Relaxed structures from a DFT study of one V atom on free-standing monolayer 1H-MoSe2 with one Se vacancy in the upper face

They can include metastable forms and reference structures, such as a clean host or a free molecule. Learned potentials proposed many of the starting structures, and made any amorphous part.

A slab (Mo27Se53V, net moment 3 μB), relaxed in r2SCAN+rVV10:
81
Lattice="14.8664 8.5831 0 -14.8664 8.5831 0 0 0 17" pbc="T T F"
Se -14.848 8.571 6.715
Se -1.619 2.912 6.827
Se 11.532 8.548 6.82
Se -1.677 14.263 6.821
Se 1.731 14.275 6.828
Se -4.93 2.849 6.923
Se 1.678 2.852 6.88
Se -9.858 5.706 6.917
Se -6.572 5.713 6.945
Se -3.28 5.724 6.933
Se 0.032 5.742 6.917
Se 3.326 5.708 6.946
Se 6.616 5.709 6.948
Se -11.538 8.577 6.88
Se -8.241 8.576 6.946
Se -1.631 8.586 6.943
Se 1.681 8.585 6.945
Se 8.278 8.577 6.94
Se -9.892 11.433 6.938
Se -6.595 11.424 6.948
Se -3.28 11.43 6.94
Se 0.022 11.438 6.923
Se 3.336 11.431 6.933
Se 6.639 11.427 6.943
Se -4.97 14.274 6.91
Se -4.934 8.576 6.956
Se 4.979 8.571 6.956
Mo 13.254 9.498 8.381
Mo 0.005 15.28 8.382
Mo 0.034 3.801 8.532
Mo -11.539 6.678 8.532
Mo -13.282 9.476 8.485
Mo -3.281 15.249 8.514
Mo -6.572 3.8 8.596
Mo -3.259 3.787 8.558
Mo 3.309 3.78 8.584
Mo -8.233 6.664 8.595
Mo -4.924 6.662 8.606
Mo -1.622 6.669 8.59
Mo 1.674 6.67 8.595
Mo 4.972 6.66 8.611
Mo 8.281 6.665 8.591
Mo -9.919 9.525 8.584
Mo -6.593 9.525 8.611
Mo -3.277 9.534 8.608
Mo 0.024 9.541 8.597
Mo 3.327 9.537 8.606
Mo 6.638 9.527 8.608
Mo 9.97 9.521 8.566
Mo -8.245 12.384 8.605
Mo -4.935 12.389 8.592
Mo -1.617 12.424 8.567
Mo 1.67 12.416 8.558
Mo 4.984 12.393 8.589
Se -1.562 2.748 10.154
Se -4.898 2.839 10.231
Se 1.609 2.757 10.2
Se -9.911 5.728 10.228
Se -3.259 5.681 10.242
Se 0.025 5.685 10.228
Se -11.654 8.564 10.2
Se 8.32 8.577 10.244
Se 11.72 8.551 10.19
Se -3.259 11.466 10.244
Se 0.029 11.471 10.231
Se 3.31 11.469 10.242
Se -4.907 14.311 10.222
Se -1.582 14.424 10.191
Se 1.618 14.406 10.155
Se -6.581 5.708 10.257
Se 3.308 5.686 10.254
Se 6.633 5.712 10.261
Se -8.269 8.572 10.254
Se -4.931 8.573 10.265
Se -1.621 8.575 10.257
Se 1.672 8.58 10.257
Se 4.978 8.576 10.265
Se -9.912 11.421 10.251
Se -6.584 11.438 10.262
Se 6.635 11.441 10.257
V -0.306 16.971 10.285

A slab (Mo27Se53V, net moment 3 μB), relaxed in r2SCAN+rVV10:
81
Lattice="14.8664 8.5831 0 -14.8664 8.5831 0 0 0 17" pbc="T T F"
V -0.01 15.201 6.049
Se -0.005 0.057 7.444
Se 1.762 14.235 7.444
Se -1.683 2.892 7.535
Se -11.552 8.618 7.546
Se 11.541 8.611 7.535
Se -1.754 14.238 7.472
Se -4.966 2.874 7.612
Se 1.676 2.867 7.554
Se 4.961 2.87 7.621
Se -9.869 5.723 7.593
Se -6.597 5.726 7.629
Se -3.311 5.731 7.622
Se 0 5.731 7.604
Se 3.306 5.72 7.626
Se 6.593 5.72 7.633
Se 9.868 5.72 7.595
Se -8.252 8.591 7.623
Se -4.963 8.58 7.639
Se -1.661 8.577 7.622
Se 1.659 8.573 7.62
Se 4.959 8.573 7.636
Se 8.246 8.586 7.617
Se -6.616 11.442 7.632
Se -3.326 11.417 7.608
Se -0.002 11.417 7.58
Se 3.326 11.413 7.602
Se 6.613 11.441 7.625
Mo 0.025 15.267 9.04
Mo 1.585 0.928 9.147
Mo -1.6 0.97 9.121
Mo -0.003 3.783 9.217
Mo -11.566 6.707 9.192
Mo 11.563 6.708 9.191
Mo 9.923 9.541 9.246
Mo -1.644 12.392 9.225
Mo 1.647 12.397 9.219
Mo -6.606 3.818 9.283
Mo -3.293 3.806 9.258
Mo 3.29 3.798 9.267
Mo 6.602 3.816 9.291
Mo -8.256 6.681 9.276
Mo -4.953 6.673 9.294
Mo -1.652 6.668 9.275
Mo 1.649 6.666 9.276
Mo 4.948 6.668 9.296
Mo 8.254 6.681 9.277
Mo -9.93 9.54 9.258
Mo -6.614 9.539 9.294
Mo -3.306 9.536 9.286
Mo 0.001 9.536 9.264
Mo 3.304 9.533 9.282
Mo 6.61 9.538 9.288
Mo -4.952 12.406 9.269
Mo 4.951 12.404 9.263
Se 11.678 8.599 10.843
Se -1.577 14.405 10.79
Se 1.593 14.398 10.801
Se -4.937 2.849 10.922
Se -1.598 2.775 10.875
Se 1.587 2.762 10.874
Se 4.933 2.848 10.934
Se -9.951 5.749 10.898
Se -6.613 5.723 10.946
Se -3.289 5.698 10.937
Se -0.002 5.676 10.909
Se 3.284 5.696 10.941
Se 6.611 5.724 10.949
Se 9.952 5.754 10.901
Se -11.68 8.582 10.86
Se -8.29 8.587 10.938
Se -1.643 8.581 10.933
Se 1.643 8.58 10.933
Se 4.953 8.585 10.948
Se 8.288 8.59 10.932
Se -6.599 11.456 10.944
Se -3.28 11.473 10.92
Se 0.004 11.472 10.896
Se 3.28 11.471 10.914
Se 6.597 11.455 10.936
Se -4.955 8.586 10.951

A slab (Mo27Se53V, net moment 1 μB), relaxed in r2SCAN+rVV10:
81
Lattice="14.8664 8.5831 0 -14.8664 8.5831 0 0 0 17" pbc="T T F"
V 0.054 2.042 5.99
Se -1.744 2.898 7.529
Se 14.839 8.567 7.483
Se 1.728 2.822 7.615
Se 0 5.733 7.633
Se -11.556 8.581 7.61
Se 11.518 8.577 7.585
Se -1.652 14.282 7.6
Se 1.68 14.253 7.571
Se -6.617 5.73 7.687
Se 3.324 5.729 7.669
Se 6.612 5.719 7.694
Se -3.337 5.751 7.663
Se -8.264 8.588 7.688
Se -4.97 8.596 7.695
Se -1.662 8.59 7.673
Se 1.658 8.581 7.673
Se 4.962 8.577 7.693
Se 8.249 8.58 7.678
Se -9.88 11.443 7.679
Se -6.605 11.443 7.695
Se -3.31 11.44 7.674
Se 0 11.429 7.657
Se 3.313 11.423 7.67
Se 6.603 11.435 7.685
Se 9.871 11.453 7.664
Se -4.964 14.296 7.663
Se 4.974 14.29 7.659
Mo -1.634 0.971 9.147
Mo -0.014 3.777 9.238
Mo -13.288 9.436 9.212
Mo 0.076 15.296 9.153
Mo -3.327 3.825 9.301
Mo 3.32 3.808 9.311
Mo -8.272 6.677 9.338
Mo -4.966 6.684 9.345
Mo -1.659 6.666 9.311
Mo 1.652 6.659 9.314
Mo 4.955 6.668 9.348
Mo 8.271 6.676 9.339
Mo 11.586 6.693 9.271
Mo -9.944 9.533 9.324
Mo -3.305 9.544 9.343
Mo 0.001 9.532 9.326
Mo 3.302 9.53 9.341
Mo 6.612 9.533 9.349
Mo 9.924 9.54 9.304
Mo -4.947 12.403 9.339
Mo -1.639 12.409 9.301
Mo 1.652 12.404 9.3
Mo 4.949 12.393 9.331
Mo 8.247 12.401 9.34
Mo 3.281 15.255 9.268
Mo -6.62 9.541 9.356
Mo -8.255 12.395 9.352
Se 1.587 2.75 10.888
Se -1.618 2.785 10.889
Se -0.006 5.656 10.932
Se -11.689 8.556 10.937
Se 11.686 8.605 10.9
Se -1.554 14.41 10.885
Se 1.607 14.383 10.922
Se -4.944 2.856 10.976
Se 4.934 2.85 10.993
Se -6.62 5.725 11.001
Se -3.299 5.706 10.98
Se 3.287 5.694 10.988
Se 6.618 5.725 11.005
Se -8.299 8.584 10.998
Se -4.957 8.59 11.007
Se -1.647 8.568 10.983
Se 1.643 8.563 10.985
Se 4.954 8.579 11.005
Se 8.295 8.588 10.991
Se 6.598 11.447 11.001
Se -6.598 11.453 11.01
Se -3.276 11.472 10.989
Se 0.002 11.46 10.968
Se 3.283 11.458 10.985
Se -4.904 14.331 10.972
Se 4.913 14.317 10.967

A slab (Mo27Se53V, net moment 1 μB), relaxed in r2SCAN+rVV10:
81
Lattice="14.8664 8.5831 0 -14.8664 8.5831 0 0 0 17" pbc="T T F"
V -13.152 7.717 5.952
Se 14.826 8.572 7.545
Se -1.686 2.909 7.614
Se 11.536 8.6 7.64
Se 1.673 14.234 7.557
Se -1.676 14.275 7.617
Se -4.969 2.869 7.7
Se 1.654 2.858 7.652
Se 4.964 2.886 7.709
Se -6.605 5.725 7.715
Se -3.316 5.74 7.708
Se -0.003 5.742 7.697
Se 3.304 5.714 7.725
Se 6.605 5.725 7.729
Se 9.9 5.722 7.698
Se -11.574 8.625 7.674
Se -8.245 8.591 7.704
Se -4.956 8.589 7.727
Se -1.658 8.586 7.72
Se 1.656 8.574 7.726
Se 4.958 8.567 7.735
Se 8.251 8.581 7.714
Se -6.608 11.449 7.724
Se -3.31 11.437 7.709
Se -0.001 11.417 7.701
Se 3.313 11.408 7.711
Se 6.61 11.429 7.718
Se 4.975 14.29 7.681
Mo -1.596 1.001 9.201
Mo 0.043 15.261 9.18
Mo 1.525 0.932 9.259
Mo -3.298 3.813 9.342
Mo -0.013 3.793 9.307
Mo 11.589 6.695 9.306
Mo 9.924 9.542 9.344
Mo -9.915 9.552 9.339
Mo -1.642 12.409 9.336
Mo 3.277 15.252 9.289
Mo -6.61 3.816 9.37
Mo 3.283 3.785 9.36
Mo 6.605 3.817 9.382
Mo -8.271 6.682 9.357
Mo -4.96 6.678 9.379
Mo -1.658 6.673 9.368
Mo 1.646 6.663 9.376
Mo 4.952 6.661 9.392
Mo 8.268 6.678 9.375
Mo -6.614 9.54 9.379
Mo -3.304 9.544 9.382
Mo -0.002 9.53 9.376
Mo 3.306 9.524 9.388
Mo 6.613 9.53 9.385
Mo -4.948 12.407 9.369
Mo 1.651 12.384 9.353
Mo 4.951 12.393 9.359
Se -11.686 8.58 10.931
Se 11.693 8.613 10.932
Se -1.567 14.401 10.927
Se 1.609 14.373 10.943
Se -1.608 2.786 10.965
Se 1.567 2.763 10.978
Se -4.939 2.855 11.011
Se -6.624 5.726 11.027
Se -3.3 5.701 11.024
Se -0.01 5.679 11.004
Se 3.284 5.685 11.034
Se 6.619 5.721 11.043
Se 9.96 5.751 11.004
Se -8.294 8.588 11.021
Se -4.96 8.588 11.039
Se -1.653 8.577 11.035
Se 1.646 8.571 11.04
Se 4.96 8.573 11.048
Se 8.295 8.587 11.03
Se -9.931 11.426 11.024
Se -6.6 11.452 11.035
Se -3.282 11.474 11.022
Se -0.003 11.46 11.014
Se 3.294 11.454 11.027
Se 6.602 11.45 11.03
Se 4.91 14.325 10.986

A slab (Mo27Se53V, net moment 3 μB), relaxed in r2SCAN+rVV10:
81
Lattice="14.8664 8.5831 0 -14.8664 8.5831 0 0 0 17" pbc="T T F"
Se 0 -0.001 6.716
Se 1.636 2.924 6.828
Se -11.515 8.56 6.822
Se -1.715 14.286 6.828
Se 1.695 14.274 6.822
Se -4.957 2.861 6.941
Se -1.66 2.862 6.883
Se 4.947 2.861 6.925
Se -9.879 5.703 6.913
Se -3.309 5.719 6.949
Se 3.297 5.736 6.935
Se 6.59 5.724 6.947
Se 9.875 5.717 6.919
Se -0.014 5.754 6.919
Se -8.261 8.588 6.943
Se -1.663 8.596 6.947
Se 1.649 8.597 6.945
Se 8.258 8.588 6.948
Se 11.556 8.589 6.883
Se -6.622 11.438 6.945
Se -3.32 11.441 6.935
Se -0.005 11.45 6.924
Se 3.298 11.442 6.943
Se -6.598 5.72 6.951
Se -4.962 8.582 6.959
Se 4.952 8.588 6.959
Se 6.613 11.436 6.951
Mo -13.237 9.509 8.382
Mo 0.012 15.29 8.382
Mo -1.564 0.902 8.487
Mo -0.016 3.812 8.534
Mo -11.568 6.678 8.516
Mo 11.556 6.689 8.534
Mo -6.604 3.812 8.609
Mo -3.291 3.79 8.587
Mo 3.277 3.799 8.559
Mo 6.59 3.811 8.599
Mo -8.264 6.676 8.594
Mo -4.954 6.671 8.614
Mo -1.657 6.681 8.598
Mo 1.64 6.681 8.591
Mo 4.941 6.674 8.608
Mo 8.251 6.676 8.598
Mo -9.954 9.532 8.569
Mo -6.621 9.538 8.611
Mo -3.31 9.548 8.608
Mo 3.295 9.546 8.611
Mo 6.611 9.536 8.614
Mo 9.937 9.537 8.587
Mo -0.006 9.553 8.599
Mo -4.967 12.404 8.592
Mo -1.652 12.427 8.559
Mo 1.634 12.436 8.568
Mo 4.952 12.401 8.594
Se -1.589 2.767 10.203
Se 1.58 2.76 10.155
Se 4.915 2.851 10.233
Se -9.943 5.74 10.224
Se -0.007 5.697 10.23
Se 3.276 5.693 10.243
Se 9.929 5.74 10.231
Se -11.706 8.563 10.193
Se -8.303 8.588 10.247
Se 11.674 8.575 10.203
Se -3.293 11.481 10.243
Se -0.012 11.483 10.233
Se 3.276 11.478 10.247
Se -1.601 14.417 10.155
Se 1.597 14.437 10.192
Se -4.936 2.849 10.254
Se -6.615 5.723 10.265
Se -3.29 5.697 10.257
Se 6.598 5.719 10.26
Se -4.961 8.587 10.268
Se -1.655 8.591 10.26
Se 1.639 8.587 10.259
Se 4.948 8.584 10.268
Se 8.286 8.583 10.257
Se 6.602 11.449 10.265
Se -6.618 11.452 10.259
V 0.329 16.974 10.284

A slab (Mo27Se53V, net moment 5 μB), relaxed in r2SCAN+rVV10:
81
Lattice="14.8664 8.5831 0 -14.8664 8.5831 0 0 0 17" pbc="T T F"
Se -0.105 0.438 6.349
Se 1.914 14.009 6.578
Se 1.684 3.054 6.729
Se -1.725 3.008 6.806
Se -11.662 8.535 6.815
Se 4.946 2.861 6.901
Se -3.335 5.754 6.945
Se -0.014 5.83 6.892
Se 3.327 5.784 6.942
Se -8.287 8.558 6.92
Se 5.088 14.203 6.852
Se -6.588 5.678 6.975
Se 6.611 5.724 6.993
Se 11.558 8.505 6.981
Se -4.988 8.579 6.966
Se -1.682 8.612 6.972
Se 1.658 8.615 6.976
Se 4.993 8.581 7.008
Se 8.304 8.564 7.045
Se -6.618 11.438 6.987
Se -0.068 11.433 6.977
Se 3.347 11.361 6.972
Se 6.649 11.383 6.998
Se 9.908 11.387 6.99
Se -3.305 11.475 7.035
Se -4.95 14.283 7.026
Se -1.404 14.484 7.461
Mo 0.783 15.846 7.767
Mo 1.458 1.18 8.301
Mo -1.531 1.065 8.37
Mo 3.382 15.1 8.426
Mo 3.274 3.83 8.54
Mo -0.004 3.872 8.471
Mo -9.994 9.517 8.516
Mo -3.311 3.828 8.586
Mo 6.562 3.791 8.616
Mo -8.276 6.645 8.591
Mo -4.968 6.67 8.626
Mo -1.669 6.691 8.599
Mo 1.644 6.692 8.597
Mo 4.955 6.675 8.648
Mo -6.661 9.508 8.614
Mo -3.35 9.519 8.642
Mo -0.012 9.537 8.639
Mo 1.627 12.351 8.556
Mo 4.988 12.38 8.614
Mo 8.252 6.644 8.682
Mo 3.321 9.516 8.657
Mo 6.636 9.513 8.688
Mo 9.993 9.508 8.672
Mo -4.989 12.383 8.685
Mo 8.278 12.363 8.653
Mo -1.656 12.321 8.757
Mo -3.395 15.19 8.781
V -0.775 15.898 9.578
Se -11.833 8.559 9.969
Se 1.445 14.482 9.951
Se -1.569 2.837 10.144
Se 1.565 2.834 10.154
Se -0.011 5.704 10.218
Se -8.381 8.569 10.225
Se -10 11.382 10.213
Se 4.917 14.309 10.249
Se -4.9 2.85 10.302
Se -6.627 5.718 10.278
Se -3.3 5.713 10.268
Se 3.271 5.689 10.253
Se 6.564 5.676 10.308
Se -5.017 8.56 10.289
Se -1.674 8.566 10.283
Se 1.642 8.562 10.291
Se 4.96 8.565 10.331
Se 8.319 8.566 10.337
Se 11.879 8.59 10.295
Se -6.682 11.396 10.29
Se -3.369 11.357 10.346
Se 0.045 11.422 10.323
Se 6.614 11.44 10.317
Se 3.286 11.475 10.262
Se 9.809 5.672 10.397
Se -1.921 14.075 10.651

A slab (Mo27Se53V, net moment 3 μB), relaxed in r2SCAN+rVV10:
81
Lattice="14.8664 8.5831 0 -14.8664 8.5831 0 0 0 17" pbc="T T F"
Se -0.025 0.083 6.693
Se -1.679 3.031 6.701
Se 1.648 3.061 6.676
Se 9.678 5.593 6.812
Se -0.02 5.869 6.82
Se -1.878 14.225 6.773
Se -6.565 5.682 6.933
Se 6.528 5.674 6.92
Se -3.33 5.769 6.883
Se 3.299 5.779 6.871
Se -11.64 8.497 6.939
Se -8.324 8.534 6.94
Se 8.287 8.533 6.926
Se 11.621 8.512 6.915
Se -5.015 8.577 6.922
Se 4.986 8.579 6.914
Se -1.69 8.652 6.884
Se 1.658 8.652 6.883
Se -9.967 11.381 6.9
Se -6.715 11.363 6.925
Se -3.398 11.425 6.912
Se 3.37 11.429 6.922
Se 6.681 11.375 6.932
Se 9.939 11.393 6.903
Se -0.009 11.505 6.882
Se 1.824 14.234 6.852
Se 5.134 14.187 6.85
Mo -1.5 1.259 8.38
Mo 1.497 1.293 8.358
Mo -0.013 3.933 8.43
V -1.352 15.912 8.398
Mo -3.271 3.833 8.516
Mo 3.248 3.844 8.502
Mo -1.667 6.734 8.521
Mo 1.635 6.734 8.516
Mo -0.017 9.589 8.538
Mo -1.702 12.382 8.529
Mo -3.615 15.014 8.509
Mo 1.185 15.939 8.527
Mo 6.515 3.761 8.58
Mo -8.225 6.615 8.596
Mo 8.188 6.609 8.577
Mo -4.95 6.677 8.578
Mo 4.921 6.676 8.568
Mo -10.005 9.488 8.568
Mo -6.682 9.483 8.598
Mo -3.36 9.539 8.565
Mo 3.333 9.533 8.564
Mo 6.651 9.483 8.591
Mo 9.969 9.489 8.555
Mo 8.323 12.349 8.587
Mo -5.087 12.352 8.571
Mo 1.681 12.36 8.562
Mo 5.054 12.351 8.591
Mo 3.568 15.015 8.563
Se 11.848 8.521 10.037
Se -11.912 8.534 10.092
Se -4.862 2.806 10.212
Se 4.831 2.818 10.209
Se -1.561 2.938 10.178
Se 1.547 2.952 10.164
Se -6.549 5.681 10.247
Se -3.274 5.728 10.197
Se 3.247 5.732 10.189
Se 6.523 5.68 10.236
Se -0.015 5.786 10.154
Se -8.358 8.54 10.246
Se 8.327 8.531 10.232
Se -4.986 8.574 10.245
Se -1.665 8.62 10.198
Se 1.634 8.616 10.194
Se 4.963 8.566 10.239
Se -6.71 11.385 10.249
Se -3.358 11.447 10.201
Se 3.342 11.416 10.223
Se -0.027 11.485 10.202
Se -1.73 14.306 10.158
Se 6.687 11.376 10.253
Se -5.115 14.206 10.301
Se 1.754 14.228 10.261
Se 5.098 14.201 10.324

A slab (Mo27Se53V, net moment 3 μB), relaxed in r2SCAN+rVV10:
81
Lattice="14.8664 8.5831 0 -14.8664 8.5831 0 0 0 17" pbc="T T F"
Se -2.101 13.877 6.431
Se 0.119 0.2 6.908
Se 9.634 5.601 6.924
Se 11.653 8.516 6.922
Se -1.637 2.962 6.968
Se 1.722 2.959 7.033
Se -3.415 11.296 7.05
Se 0.043 11.424 7.029
Se -4.936 2.85 7.058
Se 4.948 2.858 7.133
Se -9.881 5.719 7.11
Se -6.595 5.708 7.12
Se -3.306 5.727 7.108
Se 6.515 5.701 7.105
Se 0.013 5.756 7.096
Se 3.298 5.761 7.108
Se -4.987 8.536 7.129
Se -11.464 8.59 7.096
Se -8.259 8.56 7.149
Se -1.666 8.566 7.105
Se 1.657 8.597 7.104
Se 4.942 8.598 7.102
Se 8.24 8.565 7.052
Se -6.688 11.368 7.109
Se 6.606 11.449 7.104
Se 3.294 11.488 7.111
Se 1.533 14.457 7.278
V -1.276 15.561 7.742
Mo -3.579 15.077 8.513
Mo -1.525 1.078 8.559
Mo -1.691 12.341 8.565
Mo 1.727 1.026 8.669
Mo -3.268 3.784 8.721
Mo 0.023 3.809 8.708
Mo 8.202 6.645 8.716
Mo 6.619 9.529 8.739
Mo 9.962 9.489 8.656
Mo -0.012 9.555 8.739
Mo -5.026 12.371 8.702
Mo 8.289 12.37 8.749
Mo 6.58 3.805 8.783
Mo 3.312 3.861 8.771
Mo -8.239 6.646 8.797
Mo -4.95 6.646 8.789
Mo -11.467 6.674 8.805
Mo -1.647 6.667 8.764
Mo 1.652 6.698 8.769
Mo 4.925 6.699 8.776
Mo -9.9 9.544 8.803
Mo -6.618 9.498 8.802
Mo -3.333 9.493 8.771
Mo 3.304 9.564 8.761
Mo 1.615 12.394 8.766
Mo 4.96 12.413 8.776
Mo 0.583 15.939 9.116
Se -1.561 14.48 9.935
Se 11.71 8.481 10.16
Se -3.289 11.487 10.331
Se -1.584 2.78 10.366
Se 1.64 2.842 10.393
Se -6.579 5.667 10.442
Se -3.278 5.669 10.417
Se 0.006 5.699 10.403
Se 6.584 5.735 10.422
Se 3.286 5.753 10.446
Se -11.62 8.593 10.441
Se -1.645 8.581 10.418
Se 1.637 8.618 10.413
Se 4.964 8.614 10.42
Se 8.324 8.572 10.35
Se -6.615 11.431 10.425
Se 6.632 11.423 10.407
Se 9.964 11.354 10.359
Se -0.08 11.498 10.352
Se 3.283 11.46 10.421
Se -5.005 14.268 10.385
Se 4.941 2.879 10.452
Se -9.861 5.702 10.47
Se -8.264 8.559 10.466
Se -4.952 8.554 10.458
Se 1.746 14.295 10.569

A slab (Mo27Se53V, net moment 3 μB), relaxed in r2SCAN+rVV10:
81
Lattice="14.8664 8.5831 0 -14.8664 8.5831 0 0 0 17" pbc="T T F"
Se 1.67 3.015 6.74
Se -1.8 14.17 6.729
Se -11.489 8.554 6.825
Se 1.702 14.222 6.818
Se -1.651 2.824 6.895
Se -3.325 5.684 6.937
Se -0.017 5.732 6.907
Se 6.61 5.718 6.919
Se 3.331 5.782 6.883
Se -4.989 8.527 6.938
Se -1.679 8.542 6.911
Se -8.266 8.564 6.942
Se 1.658 8.576 6.905
Se 4.973 8.594 6.93
Se 8.263 8.579 6.94
Se 11.567 8.562 6.895
Se -9.893 11.441 6.903
Se -6.625 11.402 6.92
Se -3.37 11.353 6.882
Se -0.02 11.382 6.878
Se 3.301 11.415 6.92
Se -4.998 14.272 6.91
Se 4.954 14.286 6.933
Se -6.626 5.694 6.957
Se 6.603 11.436 6.954
Se 9.911 11.42 6.957
Se 0.065 17.043 7.113
V -0.128 14.834 8.312
Mo 1.835 1.169 8.398
Mo 0.021 3.798 8.528
Mo 3.318 3.873 8.517
Mo -1.712 12.309 8.508
Mo 1.615 12.361 8.54
Mo -3.311 15.222 8.522
Mo -3.281 3.78 8.591
Mo -4.97 6.637 8.609
Mo -8.286 6.66 8.608
Mo -1.67 6.652 8.577
Mo 1.659 6.676 8.556
Mo 4.965 6.686 8.578
Mo 8.253 6.66 8.584
Mo -9.936 9.532 8.57
Mo -6.623 9.509 8.599
Mo -3.334 9.487 8.578
Mo -0.015 9.499 8.557
Mo 3.301 9.522 8.584
Mo 6.612 9.529 8.606
Mo 9.932 9.499 8.593
Mo 13.206 9.516 8.571
Mo -8.259 12.388 8.573
Mo -4.971 12.354 8.564
Mo 4.93 12.392 8.598
Mo 8.253 12.377 8.615
Mo 3.289 15.256 8.557
Mo 0.466 16.704 9.602
Se -1.643 14.252 10.14
Se -1.577 2.793 10.236
Se 1.677 2.898 10.181
Se 4.932 2.878 10.204
Se 0.005 5.695 10.203
Se 3.308 5.733 10.219
Se 6.607 5.71 10.239
Se 11.639 8.515 10.239
Se -11.678 8.584 10.242
Se -1.661 8.553 10.23
Se 1.638 8.564 10.228
Se -6.618 11.429 10.241
Se -3.322 11.401 10.221
Se -0.046 11.41 10.19
Se 3.256 11.436 10.234
Se -4.94 14.277 10.209
Se 1.56 14.343 10.183
Se -6.628 5.701 10.271
Se -3.295 5.681 10.254
Se -4.97 8.549 10.257
Se -8.299 8.581 10.252
Se 4.953 8.577 10.252
Se 8.277 8.559 10.255
Se 6.588 11.434 10.265
Se 9.932 11.409 10.252
Se 4.905 14.303 10.25

A slab (Mo27Se53V, net moment 3 μB), relaxed in r2SCAN+rVV10:
81
Lattice="14.8664 8.5831 0 -14.8664 8.5831 0 0 0 17" pbc="T T F"
Se 0 0.009 6.716
Se -1.657 2.924 6.818
Se 1.656 2.922 6.821
Se -11.517 8.546 6.827
Se 11.514 8.544 6.824
Se -4.953 2.862 6.922
Se 4.951 2.862 6.922
Se -6.597 5.72 6.943
Se -3.309 5.726 6.94
Se 3.307 5.726 6.941
Se 6.595 5.72 6.943
Se -0.001 5.767 6.911
Se -8.251 8.578 6.933
Se -1.656 8.6 6.949
Se 1.654 8.6 6.949
Se 8.249 8.578 6.933
Se -6.615 11.435 6.945
Se -3.3 11.449 6.946
Se 3.298 11.449 6.947
Se 6.612 11.436 6.945
Se -0.001 11.451 6.94
Se -4.978 14.284 6.917
Se -1.649 14.305 6.882
Se 1.647 14.305 6.883
Se 4.975 14.285 6.918
Se -4.953 8.585 6.956
Se 4.951 8.586 6.957
Mo -1.621 0.959 8.376
Mo 1.617 0.958 8.382
Mo -0.001 3.817 8.514
Mo -3.295 15.253 8.532
Mo 3.293 15.254 8.533
Mo -0.001 15.369 8.488
Mo -6.597 3.809 8.596
Mo -3.28 3.788 8.566
Mo 3.278 3.788 8.567
Mo 6.595 3.809 8.597
Mo -8.261 6.671 8.59
Mo -4.952 6.671 8.608
Mo -1.652 6.679 8.592
Mo 1.65 6.679 8.593
Mo 4.95 6.671 8.609
Mo 8.259 6.671 8.589
Mo -9.938 9.53 8.557
Mo -6.616 9.533 8.606
Mo -3.303 9.548 8.612
Mo -0.001 9.549 8.607
Mo 3.301 9.548 8.613
Mo 6.614 9.533 8.606
Mo 9.936 9.529 8.556
Mo -4.96 12.399 8.596
Mo -1.639 12.428 8.585
Mo 1.637 12.428 8.586
Mo 4.958 12.399 8.596
Se -1.565 2.756 10.192
Se 1.563 2.757 10.193
Se -9.937 5.736 10.229
Se -3.289 5.689 10.244
Se -0.001 5.694 10.222
Se 3.287 5.689 10.245
Se 9.935 5.736 10.228
Se -11.686 8.579 10.154
Se -8.298 8.582 10.241
Se 8.297 8.582 10.241
Se 11.687 8.579 10.152
Se -9.94 11.422 10.231
Se 9.938 11.422 10.23
Se -1.604 14.412 10.201
Se 1.601 14.413 10.202
V -0.01 0.406 10.284
Se -6.611 5.717 10.257
Se 6.609 5.717 10.257
Se -4.959 8.584 10.265
Se -1.651 8.583 10.262
Se 1.649 8.583 10.263
Se 4.957 8.584 10.266
Se -6.615 11.445 10.257
Se 6.613 11.445 10.257
Se -3.291 11.476 10.255
Se -0.001 11.475 10.253
Se 3.289 11.476 10.255

A slab (Mo27Se53V, net moment 3 μB), relaxed in r2SCAN+rVV10:
81
Lattice="14.8664 8.5831 0 -14.8664 8.5831 0 0 0 17" pbc="T T F"
Se -11.323 8.452 6.651
Se 11.32 8.452 6.651
Se -0.001 0.012 6.842
Se -0.001 5.898 6.835
Se -1.648 2.883 6.899
Se 1.646 2.883 6.898
Se -6.56 5.707 6.9
Se -3.28 5.73 6.926
Se 3.279 5.73 6.927
Se 6.558 5.707 6.901
Se -8.154 8.551 6.869
Se -4.906 8.584 6.918
Se -1.649 8.638 6.943
Se 1.647 8.638 6.943
Se 4.904 8.583 6.918
Se 8.151 8.551 6.871
Se -9.899 11.435 6.882
Se -6.605 11.423 6.895
Se 6.603 11.422 6.895
Se 9.897 11.435 6.882
Se -3.29 11.463 6.919
Se -0.001 11.478 6.938
Se 3.288 11.463 6.919
Se -5.021 14.247 6.876
Se 5.019 14.247 6.875
Se -1.635 14.321 6.882
Se 1.633 14.321 6.88
Mo -12.785 9.345 8.377
Mo 12.782 9.346 8.377
V -0.001 1.806 8.517
Mo -11.504 6.665 8.491
Mo -8.217 6.656 8.54
Mo 8.214 6.656 8.541
Mo 11.502 6.667 8.492
Mo -9.829 9.486 8.498
Mo 9.827 9.486 8.499
Mo 8.262 12.375 8.55
Mo 0.002 15.354 8.502
Mo -3.322 3.799 8.552
Mo 3.32 3.798 8.552
Mo 0 4.168 8.573
Mo -4.926 6.675 8.577
Mo -1.638 6.725 8.596
Mo 1.636 6.725 8.597
Mo 4.924 6.674 8.577
Mo -6.567 9.523 8.561
Mo 6.564 9.523 8.562
Mo -3.296 9.573 8.593
Mo -0.001 9.584 8.605
Mo 3.294 9.573 8.593
Mo -8.264 12.375 8.55
Mo -4.973 12.381 8.56
Mo -1.654 12.449 8.578
Mo 1.651 12.449 8.578
Mo 4.972 12.381 8.56
Se -1.624 2.721 10.151
Se 1.622 2.719 10.151
Se -9.886 5.709 10.188
Se -6.589 5.7 10.213
Se -3.29 5.69 10.23
Se 3.288 5.689 10.229
Se 6.587 5.699 10.214
Se 9.885 5.709 10.189
Se -11.443 8.503 10.223
Se 11.44 8.504 10.225
Se -8.213 8.559 10.2
Se -4.935 8.582 10.241
Se 4.933 8.582 10.241
Se 8.21 8.559 10.201
Se -9.904 11.394 10.188
Se -6.614 11.431 10.22
Se 6.612 11.431 10.22
Se 9.901 11.394 10.189
Se -3.304 11.494 10.24
Se -0.001 11.513 10.246
Se 3.302 11.494 10.24
Se -1.637 14.437 10.177
Se 1.637 14.437 10.178
Se -0.001 5.861 10.349
Se -1.66 8.634 10.26
Se 1.658 8.634 10.26
